Relaxed crystal structures

PbNbO3 (Imma), relaxed in r2SCAN:
{"group": "Imma", "cell": {"a": 5.678, "b": 8.068, "c": 5.811}, "sites": [["Pb", "4e", 0, 0.25, 0.4959], ["Nb", "4a", 0, 0, 0], ["O", "4e", 0, 0.25, 0.9572], ["O", "8g", 0.25, 0.0235, 0.25]]}
